Relaxed structures from a DFT study of Ti at the Σ11 (113)[1-10] symmetric tilt grain boundary in bcc Mo

They can include metastable forms and reference structures, such as a clean host or a free molecule. Learned potentials proposed many of the starting structures, and made any amorphous part.

A periodic cell (Mo167Ti), relaxed in r2SCAN with the first 24 atoms held:
168
Lattice="6.6838 7.3892 0 -6.6838 7.3892 0 0 0 27.1508" pbc="T T T"
Mo -1.114 4.393 0.204
Mo 3.342 4.393 0.204
Mo -5.57 7.175 0.159
Mo -1.114 7.175 0.159
Mo 3.342 7.175 0.159
Mo 1.114 11.782 0.204
Mo -1.114 1.754 0.411
Mo -3.342 9.143 0.411
Mo 1.114 9.143 0.411
Mo -3.342 6.43 1.465
Mo 1.114 6.43 1.465
Mo 5.57 6.43 1.465
Mo -3.342 3.718 1.669
Mo 1.114 3.717 1.669
Mo -1.114 11.107 1.669
Mo -5.57 8.432 25.178
Mo -1.114 8.432 25.178
Mo 3.342 8.432 25.178
Mo 1.114 3.627 25.896
Mo -1.114 11.016 25.896
Mo 3.342 11.016 25.896
Mo -3.342 6.364 26.037
Mo 1.114 6.364 26.037
Mo 5.57 6.364 26.037
Mo -5.57 8.524 2.286
Mo -1.114 8.524 2.286
Mo 3.342 8.524 2.286
Mo -1.115 5.726 2.753
Mo 3.341 5.726 2.753
Mo 1.113 13.115 2.753
Mo -1.115 3.085 3.09
Mo -3.343 10.474 3.09
Mo 1.113 10.474 3.09
Mo -3.342 7.804 3.658
Mo 1.114 7.805 3.659
Mo 5.57 7.805 3.658
Mo -3.343 5.061 4.15
Mo 1.113 5.061 4.15
Mo -1.115 12.45 4.15
Mo 1.115 2.422 4.575
Mo -1.113 9.812 4.575
Mo 3.343 9.811 4.575
Mo -5.57 7.107 5.077
Mo -1.114 7.107 5.078
Mo 3.342 7.107 5.077
Mo -1.114 4.423 5.553
Mo 3.342 4.423 5.553
Mo 1.114 11.813 5.553
Mo -1.114 1.758 6
Mo -3.342 9.147 6
Mo 1.114 9.147 5.999
Mo -3.341 6.453 6.487
Mo 1.115 6.453 6.487
Mo 5.571 6.453 6.486
Mo -3.341 3.762 6.974
Mo 1.115 3.762 6.974
Mo -1.113 11.151 6.974
Mo -5.569 8.47 7.449
Mo -1.113 8.47 7.448
Mo 3.343 8.47 7.449
Mo -1.113 5.769 7.938
Mo 3.343 5.768 7.937
Mo 1.115 13.158 7.937
Mo -1.112 3.104 8.394
Mo -3.34 10.493 8.393
Mo 1.116 10.493 8.393
Mo -3.34 7.819 8.849
Mo 1.115 7.82 8.849
Mo 5.571 7.819 8.849
Mo -3.341 5.101 9.362
Mo 1.115 5.101 9.362
Mo -1.113 12.492 9.362
Mo 1.116 2.478 9.812
Mo -1.112 9.868 9.811
Mo 3.344 9.867 9.812
Mo -1.112 7.109 10.249
Mo -5.567 7.11 10.251
Mo 3.342 7.11 10.251
Mo -1.111 4.439 10.9
Mo 3.345 4.441 10.899
Mo 1.116 11.83 10.899
Mo -1.112 1.796 11.191
Mo -3.339 9.188 11.191
Mo 1.116 9.189 11.191
Mo -3.339 6.377 11.597
Mo 1.116 6.377 11.597
Mo 5.572 6.377 11.598
Mo -3.339 3.796 12.331
Mo 1.115 3.796 12.331
Mo -1.112 11.189 12.331
Mo -5.569 8.44 12.459
Mo 3.345 8.44 12.459
Mo -1.112 8.451 12.459
Mo -3.338 7.644 13.723
Mo 1.116 7.645 13.722
Mo 5.573 7.638 13.728
Mo -1.113 3.02 13.784
Mo -3.343 10.416 13.784
Mo 1.118 10.416 13.784
Mo -1.112 5.671 14.095
Mo 3.34 5.664 14.062
Mo 1.12 13.053 14.064
Mo -5.567 8.364 15.041
Mo -1.11 8.359 15.027
Mo 3.347 8.364 15.04
Mo 1.121 3.67 15.25
Mo 3.341 11.059 15.25
Mo -1.111 11.061 15.253
Mo -3.351 6.257 15.83
Mo 1.128 6.257 15.829
Mo 5.572 6.264 15.851
Mo -1.111 1.68 16.334
Mo -3.329 9.045 16.338
Mo 1.107 9.045 16.338
Mo -1.111 4.296 16.676
Mo 3.347 4.308 16.673
Mo 1.114 11.698 16.673
Mo -5.57 6.984 17.234
Ti -1.111 6.977 17.235
Mo 3.347 6.984 17.234
Mo 1.119 2.338 17.73
Mo -1.11 9.729 17.731
Mo 3.344 9.727 17.73
Mo -3.332 4.987 18.144
Mo 1.108 4.987 18.144
Mo -1.112 12.362 18.149
Mo -3.35 7.681 18.659
Mo 1.126 7.681 18.659
Mo 5.572 7.684 18.651
Mo -1.112 2.977 19.131
Mo -3.34 10.37 19.13
Mo 1.117 10.37 19.13
Mo -1.112 5.644 19.59
Mo 3.347 5.644 19.576
Mo 1.112 13.033 19.576
Mo -5.563 8.341 20.062
Mo -1.112 8.338 20.058
Mo 3.338 8.341 20.062
Mo 1.121 3.643 20.549
Mo 3.338 11.033 20.549
Mo -1.112 11.035 20.555
Mo -3.342 6.327 21.025
Mo 1.117 6.327 21.025
Mo 5.571 6.327 21.021
Mo -1.112 1.645 21.514
Mo -3.338 9.032 21.515
Mo 1.115 9.032 21.514
Mo -1.113 4.31 21.963
Mo 3.343 4.307 21.97
Mo 1.114 11.697 21.97
Mo -5.566 6.984 22.425
Mo -1.113 6.987 22.43
Mo 3.342 6.984 22.425
Mo 1.115 2.313 22.936
Mo -1.112 9.702 22.939
Mo 3.344 9.703 22.936
Mo -3.34 4.939 23.384
Mo 1.112 4.939 23.384
Mo -1.114 12.33 23.386
Mo -3.343 7.695 23.83
Mo 1.116 7.695 23.829
Mo 5.57 7.694 23.828
Mo -1.114 2.975 24.477
Mo -3.342 10.365 24.472
Mo 1.114 10.364 24.472
Mo -1.112 5.622 24.764
Mo 3.343 5.622 24.766
Mo 1.115 13.012 24.766

A periodic cell (Mo167Ti), relaxed in r2SCAN with the first 24 atoms held:
168
Lattice="6.6838 7.3892 0 -6.6838 7.3892 0 0 0 27.1508" pbc="T T T"
Mo -1.114 4.393 0.204
Mo 3.342 4.393 0.204
Mo -5.57 7.175 0.159
Mo -1.114 7.175 0.159
Mo 3.342 7.175 0.159
Mo 1.114 11.782 0.204
Mo -1.114 1.754 0.411
Mo -3.342 9.143 0.411
Mo 1.114 9.143 0.411
Mo -3.342 6.43 1.465
Mo 1.114 6.43 1.465
Mo 5.57 6.43 1.465
Mo -3.342 3.718 1.669
Mo 1.114 3.717 1.669
Mo -1.114 11.107 1.669
Mo -5.57 8.432 25.178
Mo -1.114 8.432 25.178
Mo 3.342 8.432 25.178
Mo 1.114 3.627 25.896
Mo -1.114 11.016 25.896
Mo 3.342 11.016 25.896
Mo -3.342 6.364 26.037
Mo 1.114 6.364 26.037
Mo 5.57 6.364 26.037
Mo -5.57 8.522 2.287
Mo -1.114 8.522 2.287
Mo 3.342 8.523 2.285
Mo -1.115 5.724 2.754
Mo 3.341 5.724 2.754
Mo 1.113 13.113 2.754
Mo -1.115 3.082 3.09
Mo -3.343 10.471 3.089
Mo 1.112 10.472 3.09
Mo -3.342 7.801 3.661
Mo 1.114 7.803 3.66
Mo 5.57 7.802 3.659
Mo -3.343 5.057 4.147
Mo 1.113 5.057 4.149
Mo -1.115 12.447 4.15
Mo 1.115 2.419 4.575
Mo -1.114 9.809 4.575
Mo 3.343 9.809 4.578
Mo -5.57 7.102 5.078
Mo -1.114 7.102 5.078
Mo 3.342 7.103 5.077
Mo -1.114 4.418 5.555
Mo 3.341 4.418 5.555
Mo 1.113 11.807 5.555
Mo -1.114 1.751 6.001
Mo -3.342 9.142 5.998
Mo 1.114 9.141 6.001
Mo -3.341 6.445 6.492
Mo 1.116 6.448 6.488
Mo 5.57 6.448 6.488
Mo -3.341 3.754 6.967
Mo 1.115 3.756 6.973
Mo -1.114 11.145 6.973
Mo -5.57 8.464 7.449
Mo -1.112 8.464 7.449
Mo 3.342 8.461 7.452
Mo -1.114 5.762 7.94
Mo 3.343 5.762 7.937
Mo 1.115 13.151 7.94
Mo -1.115 3.097 8.397
Mo -3.34 10.485 8.397
Mo 1.119 10.486 8.398
Mo -3.341 7.814 8.843
Mo 1.115 7.81 8.853
Mo 5.571 7.809 8.853
Mo -3.341 5.098 9.376
Mo 1.115 5.092 9.364
Mo -1.115 12.481 9.364
Mo 1.116 2.469 9.809
Mo -1.113 9.858 9.809
Mo 3.344 9.864 9.809
Mo -5.573 7.1 10.248
Mo -1.109 7.101 10.248
Mo 3.343 7.101 10.256
Mo -1.107 4.433 10.904
Mo 3.344 4.429 10.898
Mo 1.112 11.822 10.903
Mo -1.104 1.789 11.195
Mo -3.34 9.163 11.201
Mo 1.108 9.179 11.195
Mo -3.34 6.374 11.578
Mo 1.121 6.365 11.606
Mo 5.566 6.364 11.605
Mo -3.341 3.793 12.33
Mo 1.119 3.782 12.326
Mo -1.116 11.171 12.326
Mo -5.57 8.424 12.457
Mo -1.111 8.422 12.457
Mo 3.344 8.441 12.459
Ti -3.34 7.59 13.732
Mo 1.127 7.631 13.729
Mo 5.563 7.63 13.729
Mo -1.111 3.021 13.782
Mo -3.34 10.402 13.78
Mo 1.113 10.41 13.781
Mo 3.342 5.636 13.986
Mo -1.103 5.661 14.039
Mo 1.105 13.051 14.035
Mo -5.568 8.359 15.037
Mo -1.11 8.359 15.037
Mo 3.345 8.373 15.043
Mo 1.121 3.683 15.244
Mo -1.117 11.073 15.244
Mo 3.344 11.07 15.245
Mo -3.34 6.272 15.877
Mo 1.122 6.269 15.853
Mo 5.566 6.269 15.853
Mo -1.103 1.678 16.326
Mo -3.34 9.054 16.32
Mo 1.108 9.068 16.326
Mo -1.106 4.318 16.667
Mo 3.344 4.321 16.67
Mo 1.11 11.707 16.667
Mo -5.572 6.994 17.235
Mo -1.108 6.994 17.235
Mo 3.344 6.995 17.229
Mo 1.118 2.347 17.728
Mo -1.113 9.736 17.727
Mo 3.345 9.741 17.729
Mo -3.341 4.993 18.139
Mo 1.116 4.987 18.149
Mo -1.114 12.376 18.149
Mo 1.114 7.691 18.65
Mo 5.572 7.691 18.649
Mo -3.34 7.695 18.659
Mo -1.116 2.989 19.124
Mo -3.34 10.376 19.126
Mo 1.119 10.379 19.124
Mo -1.113 5.655 19.574
Mo 3.343 5.656 19.577
Mo 1.115 13.044 19.574
Mo -1.112 8.35 20.063
Mo 3.343 8.348 20.061
Mo -5.57 8.35 20.063
Mo 1.116 3.651 20.549
Mo -1.113 11.041 20.549
Mo 3.343 11.04 20.555
Mo -3.341 6.332 21.02
Mo 1.115 6.334 21.024
Mo 5.57 6.334 21.024
Mo -1.112 1.645 21.512
Mo -3.34 9.036 21.515
Mo 1.115 9.035 21.512
Mo -1.114 4.313 21.967
Mo 3.342 4.312 21.968
Mo 1.113 11.701 21.967
Mo -5.569 6.987 22.426
Mo -1.113 6.987 22.426
Mo 3.343 6.988 22.426
Mo 1.115 2.317 22.939
Mo -1.113 9.706 22.938
Mo 3.343 9.706 22.936
Mo -3.343 4.943 23.387
Mo 1.114 4.942 23.384
Mo -1.115 12.332 23.384
Mo -3.342 7.697 23.828
Mo 1.114 7.698 23.829
Mo 5.57 7.698 23.83
Mo -1.115 2.977 24.471
Mo -3.342 10.366 24.472
Mo 1.114 10.367 24.471
Mo -1.113 5.624 24.765
Mo 3.343 5.624 24.765
Mo 1.115 13.013 24.765

A slab (Mo167Ti), relaxed in r2SCAN with the first 24 atoms held:
168
Lattice="6.6838 7.3892 0 -6.6838 7.3892 0 0 0 38.97" pbc="T T F"
Mo -5.569 8.437 18.043
Mo -1.113 8.437 18.043
Mo 3.343 8.437 18.043
Mo 1.115 3.625 18.766
Mo -1.113 11.015 18.766
Mo 3.343 11.015 18.766
Mo -3.341 6.361 18.899
Mo 1.115 6.361 18.899
Mo 5.571 6.361 18.899
Mo -1.113 4.411 20.211
Mo 3.343 4.411 20.211
Mo -5.569 7.198 20.186
Mo -1.113 7.197 20.186
Mo 3.343 7.198 20.186
Mo 1.115 11.8 20.211
Mo -1.113 1.77 20.384
Mo -3.341 9.159 20.384
Mo 1.115 9.159 20.384
Mo -3.341 6.44 21.475
Mo 1.115 6.44 21.475
Mo 5.571 6.44 21.475
Mo -3.341 3.725 21.682
Mo 1.115 3.724 21.682
Mo -1.113 11.114 21.682
Mo -3.339 7.707 6.529
Mo 1.117 7.708 6.53
Mo 5.573 7.689 6.523
Mo -1.111 2.833 6.926
Mo -3.35 10.316 6.937
Mo 1.126 10.316 6.938
Ti -1.113 5.625 7.232
Mo 3.344 5.592 7.365
Mo 1.117 12.982 7.364
Mo -5.56 8.318 7.707
Mo 3.338 8.318 7.707
Mo -1.111 8.35 7.71
Mo -1.111 11.011 8.149
Mo 1.088 3.627 8.155
Mo 3.374 11.017 8.154
Mo 5.573 6.349 8.624
Mo -3.348 6.359 8.627
Mo 1.126 6.36 8.626
Mo -1.11 1.674 9.155
Mo -3.336 9.089 9.155
Mo 1.117 9.089 9.156
Mo -1.11 4.367 9.61
Mo 3.346 4.368 9.609
Mo 1.119 11.757 9.609
Mo -5.553 7.04 10.1
Mo -1.111 7.025 10.075
Mo 3.332 7.04 10.1
Mo 1.124 2.323 10.555
Mo -1.11 9.717 10.559
Mo 3.34 9.712 10.555
Mo -3.337 4.997 11.037
Mo 1.116 4.998 11.038
Mo -1.111 12.387 11.032
Mo -3.337 7.683 11.522
Mo 1.114 7.683 11.522
Mo 5.573 7.686 11.526
Mo -1.111 2.99 11.992
Mo -3.339 10.372 12.008
Mo 1.118 10.372 12.009
Mo -1.111 5.668 12.473
Mo 3.341 5.664 12.465
Mo 1.12 13.053 12.465
Mo -5.569 8.361 12.937
Mo -1.111 8.356 12.939
Mo 3.347 8.361 12.937
Mo 1.115 3.651 13.399
Mo -1.111 11.043 13.405
Mo 3.347 11.04 13.399
Mo -3.341 6.344 13.879
Mo 1.118 6.344 13.879
Mo 5.573 6.343 13.877
Mo -1.111 1.654 14.379
Mo -3.34 9.043 14.372
Mo 1.117 9.042 14.372
Mo -1.112 4.321 14.833
Mo 3.344 4.322 14.841
Mo 1.116 11.711 14.841
Mo -5.568 6.998 15.296
Mo -1.112 7.001 15.297
Mo 3.344 6.998 15.295
Mo 1.116 2.323 15.807
Mo -1.112 9.712 15.809
Mo 3.344 9.712 15.807
Mo -3.34 4.941 16.245
Mo 1.115 4.941 16.245
Mo -1.113 12.332 16.247
Mo -3.341 7.697 16.695
Mo 1.115 7.697 16.695
Mo 5.571 7.695 16.692
Mo -1.113 2.979 17.343
Mo -3.341 10.368 17.336
Mo 1.114 10.368 17.336
Mo -1.112 5.625 17.639
Mo 3.343 5.627 17.641
Mo 1.116 13.017 17.641
Mo -5.568 8.527 22.312
Mo -1.112 8.527 22.312
Mo 3.344 8.527 22.312
Mo -1.113 5.727 22.773
Mo 3.342 5.727 22.773
Mo 1.114 13.116 22.773
Mo -1.113 3.088 23.093
Mo -3.341 10.477 23.094
Mo 1.115 10.477 23.093
Mo -3.341 7.812 23.676
Mo 1.115 7.812 23.676
Mo 5.571 7.812 23.676
Mo -3.341 5.069 24.159
Mo 1.115 5.069 24.159
Mo -1.113 12.459 24.159
Mo 1.116 2.427 24.593
Mo -1.112 9.817 24.593
Mo 3.344 9.817 24.593
Mo -5.568 7.113 25.1
Mo -1.112 7.113 25.1
Mo 3.344 7.113 25.1
Mo -1.113 4.421 25.574
Mo 3.343 4.421 25.574
Mo 1.115 11.81 25.574
Mo -1.112 1.758 26.014
Mo -3.34 9.148 26.015
Mo 1.116 9.148 26.014
Mo -3.34 6.451 26.492
Mo 1.116 6.451 26.492
Mo 5.572 6.451 26.492
Mo -3.34 3.767 26.972
Mo 1.116 3.767 26.972
Mo -1.112 11.156 26.972
Mo -5.568 8.46 27.459
Mo -1.112 8.46 27.459
Mo 3.344 8.46 27.459
Mo -1.112 5.781 27.945
Mo 3.344 5.781 27.945
Mo 1.116 13.17 27.945
Mo -1.112 3.106 28.414
Mo -3.34 10.495 28.414
Mo 1.116 10.495 28.414
Mo -3.339 7.829 28.868
Mo 1.117 7.829 28.868
Mo 5.573 7.829 28.868
Mo -3.34 5.157 29.364
Mo 1.116 5.157 29.364
Mo -1.112 12.546 29.364
Mo 1.116 2.475 29.816
Mo -1.112 9.864 29.816
Mo 3.344 9.864 29.816
Mo -5.569 7.133 30.364
Mo -1.113 7.133 30.364
Mo 3.343 7.133 30.364
Mo -1.113 4.405 30.817
Mo 3.343 4.405 30.817
Mo 1.115 11.794 30.817
Mo -1.113 1.72 31.27
Mo -3.341 9.109 31.27
Mo 1.115 9.109 31.27
Mo -3.341 6.389 31.605
Mo 1.115 6.389 31.605
Mo 5.571 6.389 31.605
Mo 1.114 3.688 32.036
Mo -1.114 11.077 32.036
Mo 3.342 11.077 32.036
Mo -5.57 8.514 32.459
Mo -1.114 8.513 32.459
Mo 3.342 8.514 32.459

A slab (Mo167Ti), relaxed in r2SCAN with the first 24 atoms held:
168
Lattice="6.6838 7.3892 0 -6.6838 7.3892 0 0 0 38.97" pbc="T T F"
Mo -5.569 8.437 18.043
Mo -1.113 8.437 18.043
Mo 3.343 8.437 18.043
Mo 1.115 3.625 18.766
Mo -1.113 11.015 18.766
Mo 3.343 11.015 18.766
Mo -3.341 6.361 18.899
Mo 1.115 6.361 18.899
Mo 5.571 6.361 18.899
Mo -1.113 4.411 20.211
Mo 3.343 4.411 20.211
Mo -5.569 7.198 20.186
Mo -1.113 7.197 20.186
Mo 3.343 7.198 20.186
Mo 1.115 11.8 20.211
Mo -1.113 1.77 20.384
Mo -3.341 9.159 20.384
Mo 1.115 9.159 20.384
Mo -3.341 6.44 21.475
Mo 1.115 6.44 21.475
Mo 5.571 6.44 21.475
Mo -3.341 3.725 21.682
Mo 1.115 3.724 21.682
Mo -1.113 11.114 21.682
Mo -3.337 7.729 6.513
Mo 1.119 7.729 6.513
Mo 5.574 7.729 6.513
Mo -1.11 2.902 6.933
Mo -3.338 10.292 6.933
Mo 1.118 10.292 6.933
Mo -1.109 5.602 7.366
Mo 3.347 5.601 7.366
Mo 1.119 12.991 7.366
Mo -5.565 8.327 7.7
Mo -1.109 8.328 7.699
Mo 3.347 8.328 7.7
Mo 1.12 3.622 8.157
Mo -1.108 11.011 8.157
Mo 3.347 11.011 8.157
Mo -3.337 6.351 8.604
Mo 1.119 6.351 8.604
Mo 5.575 6.351 8.604
Mo -1.108 1.692 9.157
Mo -3.336 9.082 9.157
Mo 1.12 9.082 9.157
Mo -1.107 4.373 9.605
Mo 3.348 4.373 9.605
Mo 1.12 11.762 9.605
Mo -5.564 7.044 10.103
Mo -1.108 7.044 10.103
Mo 3.348 7.044 10.103
Mo 1.12 2.325 10.552
Mo -1.108 9.715 10.552
Mo 3.348 9.715 10.552
Mo -3.337 5 11.035
Mo 1.119 5 11.035
Mo -1.109 12.389 11.035
Mo -3.338 7.68 11.515
Mo 1.118 7.68 11.515
Mo 5.574 7.68 11.515
Mo -1.109 2.985 12.008
Mo -3.337 10.375 12.008
Mo 1.119 10.375 12.008
Mo -1.11 5.664 12.465
Mo 3.346 5.664 12.465
Mo 1.118 13.053 12.465
Mo -5.565 8.36 12.944
Mo -1.109 8.36 12.944
Mo 3.346 8.36 12.944
Mo 1.118 3.65 13.4
Mo -1.11 11.04 13.401
Mo 3.346 11.04 13.401
Mo -3.338 6.344 13.88
Mo 1.118 6.344 13.88
Mo 5.574 6.344 13.88
Mo -1.11 1.652 14.368
Mo -3.338 9.041 14.368
Mo 1.118 9.041 14.369
Mo -1.111 4.322 14.841
Mo 3.345 4.322 14.841
Mo 1.117 11.711 14.841
Mo -5.567 6.999 15.293
Mo -1.111 6.999 15.293
Mo 3.345 6.999 15.293
Mo 1.117 2.323 15.811
Mo -1.111 9.713 15.811
Mo 3.345 9.713 15.811
Mo -3.34 4.943 16.243
Mo 1.116 4.943 16.243
Mo -1.112 12.332 16.244
Mo -3.34 7.697 16.695
Mo 1.116 7.697 16.695
Mo 5.572 7.697 16.695
Mo -1.113 2.979 17.334
Mo -3.341 10.368 17.334
Mo 1.115 10.368 17.334
Mo -1.112 5.627 17.642
Mo 3.344 5.627 17.642
Mo 1.116 13.016 17.642
Mo -5.568 8.525 22.315
Mo -1.112 8.527 22.314
Mo 3.345 8.527 22.314
Mo -1.113 5.727 22.772
Mo 3.342 5.727 22.772
Mo 1.115 13.116 22.768
Mo -1.112 3.086 23.094
Mo -3.341 10.476 23.094
Mo 1.115 10.476 23.096
Mo -3.341 7.81 23.675
Mo 1.116 7.811 23.674
Mo 5.572 7.81 23.675
Mo -3.341 5.067 24.162
Mo 1.115 5.066 24.159
Mo -1.113 12.456 24.161
Mo 1.116 2.425 24.593
Mo -1.112 9.813 24.591
Mo 3.345 9.813 24.591
Mo -5.568 7.108 25.105
Mo -1.111 7.11 25.1
Mo 3.343 7.11 25.1
Mo -1.113 4.419 25.571
Mo 3.344 4.419 25.571
Mo 1.115 11.808 25.566
Mo -1.114 1.756 26.015
Mo -3.337 9.144 26.015
Mo 1.116 9.143 26.017
Mo -3.342 6.448 26.494
Mo 1.116 6.449 26.489
Mo 5.574 6.448 26.495
Mo -3.341 3.763 26.98
Mo 1.116 3.756 26.977
Mo -1.111 11.152 26.98
Mo -5.568 8.462 27.458
Mo -1.113 8.456 27.461
Mo 3.346 8.456 27.461
Mo -1.111 5.774 27.943
Mo 3.343 5.774 27.943
Mo 1.117 13.17 27.958
Mo -1.11 3.102 28.408
Mo -3.341 10.491 28.408
Mo 1.117 10.494 28.413
Mo -3.336 7.824 28.862
Mo 1.117 7.82 28.869
Mo 5.57 7.824 28.862
Mo -3.33 5.145 29.367
Mo 1.116 5.147 29.353
Mo -1.121 12.533 29.367
Mo -1.121 9.855 29.819
Mo 3.353 9.855 29.819
Mo 1.116 2.448 29.856
Mo -5.568 7.113 30.329
Mo -1.106 7.123 30.364
Mo 3.336 7.122 30.365
Mo -1.113 4.403 30.813
Mo 3.343 4.403 30.813
Mo 1.115 11.774 30.824
Mo -1.139 1.72 31.243
Mo -3.315 9.112 31.242
Mo 1.116 9.112 31.269
Mo -3.354 6.402 31.594
Mo 1.115 6.355 31.599
Mo 5.587 6.401 31.593
Mo 1.114 3.723 32.028
Mo -1.11 11.072 32.045
Mo 3.34 11.073 32.044
Ti -5.569 8.425 32.535
Mo -1.095 8.512 32.462
Mo 3.324 8.512 32.463

A slab (Mo167Ti), relaxed in r2SCAN with the first 24 atoms held:
168
Lattice="6.6838 7.3892 0 -6.6838 7.3892 0 0 0 38.97" pbc="T T F"
Mo -5.569 8.437 18.043
Mo -1.113 8.437 18.043
Mo 3.343 8.437 18.043
Mo 1.115 3.625 18.766
Mo -1.113 11.015 18.766
Mo 3.343 11.015 18.766
Mo -3.341 6.361 18.899
Mo 1.115 6.361 18.899
Mo 5.571 6.361 18.899
Mo -1.113 4.411 20.211
Mo 3.343 4.411 20.211
Mo -5.569 7.198 20.186
Mo -1.113 7.197 20.186
Mo 3.343 7.198 20.186
Mo 1.115 11.8 20.211
Mo -1.113 1.77 20.384
Mo -3.341 9.159 20.384
Mo 1.115 9.159 20.384
Mo -3.341 6.44 21.475
Mo 1.115 6.44 21.475
Mo 5.571 6.44 21.475
Mo -3.341 3.725 21.682
Mo 1.115 3.724 21.682
Mo -1.113 11.114 21.682
Mo -3.343 7.728 6.512
Mo 1.113 7.728 6.512
Mo 5.568 7.728 6.512
Mo -1.116 2.901 6.932
Mo -3.344 10.291 6.932
Mo 1.112 10.291 6.932
Mo -1.115 5.601 7.366
Mo 3.341 5.601 7.366
Mo 1.113 12.99 7.366
Mo -5.57 8.327 7.699
Mo -1.114 8.327 7.699
Mo 3.342 8.327 7.699
Mo 1.114 3.621 8.156
Mo -1.114 11.01 8.156
Mo 3.342 11.01 8.156
Mo -3.342 6.35 8.604
Mo 1.114 6.35 8.604
Mo 5.57 6.35 8.604
Mo -1.113 1.691 9.157
Mo -3.341 9.081 9.156
Mo 1.115 9.081 9.157
Mo -1.112 4.372 9.604
Mo 3.343 4.372 9.604
Mo 1.116 11.761 9.604
Mo -5.569 7.043 10.102
Mo -1.113 7.044 10.102
Mo 3.343 7.043 10.102
Mo 1.115 2.325 10.552
Mo -1.113 9.714 10.552
Mo 3.343 9.714 10.552
Mo -3.341 4.999 11.034
Mo 1.115 4.999 11.034
Mo -1.113 12.388 11.034
Mo -3.342 7.679 11.515
Mo 1.114 7.679 11.515
Mo 5.57 7.679 11.515
Mo -1.113 2.985 12.007
Mo -3.341 10.374 12.007
Mo 1.115 10.374 12.007
Mo -1.114 5.663 12.464
Mo 3.342 5.663 12.464
Mo 1.114 13.053 12.464
Mo -5.569 8.36 12.944
Mo -1.113 8.36 12.944
Mo 3.343 8.36 12.944
Mo 1.114 3.65 13.4
Mo -1.113 11.039 13.4
Mo 3.342 11.039 13.4
Mo -3.341 6.343 13.88
Mo 1.115 6.343 13.88
Mo 5.571 6.343 13.88
Mo -1.113 1.651 14.368
Mo -3.341 9.04 14.368
Mo 1.115 9.04 14.368
Mo -1.113 4.321 14.841
Mo 3.342 4.321 14.841
Mo 1.114 11.711 14.841
Mo -5.569 6.999 15.293
Mo -1.113 6.999 15.293
Mo 3.343 6.999 15.293
Mo 1.115 2.323 15.811
Mo -1.113 9.712 15.811
Mo 3.343 9.712 15.811
Mo -3.342 4.942 16.243
Mo 1.114 4.943 16.243
Mo -1.114 12.332 16.243
Mo -3.341 7.697 16.695
Mo 1.114 7.697 16.694
Mo 5.57 7.696 16.694
Mo -1.114 2.978 17.334
Mo -3.342 10.368 17.334
Mo 1.114 10.368 17.334
Mo -1.113 5.626 17.642
Mo 3.343 5.626 17.642
Mo 1.115 13.016 17.642
Mo -5.568 8.526 22.315
Mo -1.112 8.527 22.313
Mo 3.343 8.527 22.313
Mo -1.113 5.727 22.771
Mo 3.342 5.727 22.771
Mo 1.114 13.118 22.768
Mo -1.114 3.087 23.096
Mo -3.34 10.476 23.096
Mo 1.115 10.476 23.096
Mo -3.342 7.811 23.677
Mo 1.115 7.814 23.674
Mo 5.572 7.811 23.677
Mo -3.342 5.067 24.163
Mo 1.115 5.068 24.16
Mo -1.112 12.456 24.163
Mo 1.116 2.428 24.594
Mo -1.113 9.815 24.594
Mo 3.345 9.815 24.594
Mo -5.568 7.111 25.105
Mo -1.113 7.111 25.101
Mo 3.344 7.111 25.101
Mo -1.115 4.423 25.567
Mo 3.343 4.422 25.567
Mo 1.115 11.814 25.571
Mo -1.113 1.755 26.015
Mo -3.34 9.144 26.015
Mo 1.116 9.145 26.021
Mo -3.338 6.45 26.495
Mo 1.115 6.448 26.485
Mo 5.568 6.449 26.496
Mo -3.332 3.761 26.979
Mo 1.115 3.759 26.982
Mo -1.122 11.15 26.979
Mo -5.568 8.461 27.457
Mo -1.106 8.453 27.461
Mo 3.337 8.453 27.461
Mo -1.113 5.78 27.945
Mo 3.344 5.78 27.945
Mo 1.115 13.16 27.944
Mo -1.132 3.108 28.395
Mo -3.321 10.498 28.395
Mo 1.115 10.498 28.417
Mo -3.342 7.831 28.869
Mo 1.116 7.812 28.878
Mo 5.573 7.832 28.87
Mo -3.342 5.161 29.369
Mo 1.115 5.158 29.353
Mo -1.111 12.55 29.369
Ti 1.115 2.471 29.814
Mo -1.111 9.86 29.817
Mo 3.341 9.86 29.817
Mo -5.57 7.121 30.361
Mo -1.113 7.129 30.368
Mo 3.341 7.129 30.369
Mo -1.097 4.401 30.808
Mo 3.324 4.4 30.808
Mo 1.114 11.794 30.817
Mo -1.113 1.723 31.258
Mo -3.343 9.113 31.257
Mo 1.114 9.103 31.276
Mo -3.339 6.392 31.607
Mo 1.113 6.376 31.627
Mo 5.567 6.392 31.606
Mo -1.113 11.071 32.035
Mo 3.34 11.071 32.035
Mo 1.113 3.739 32.052
Mo -5.571 8.516 32.433
Mo -1.11 8.522 32.466
Mo 3.335 8.521 32.466
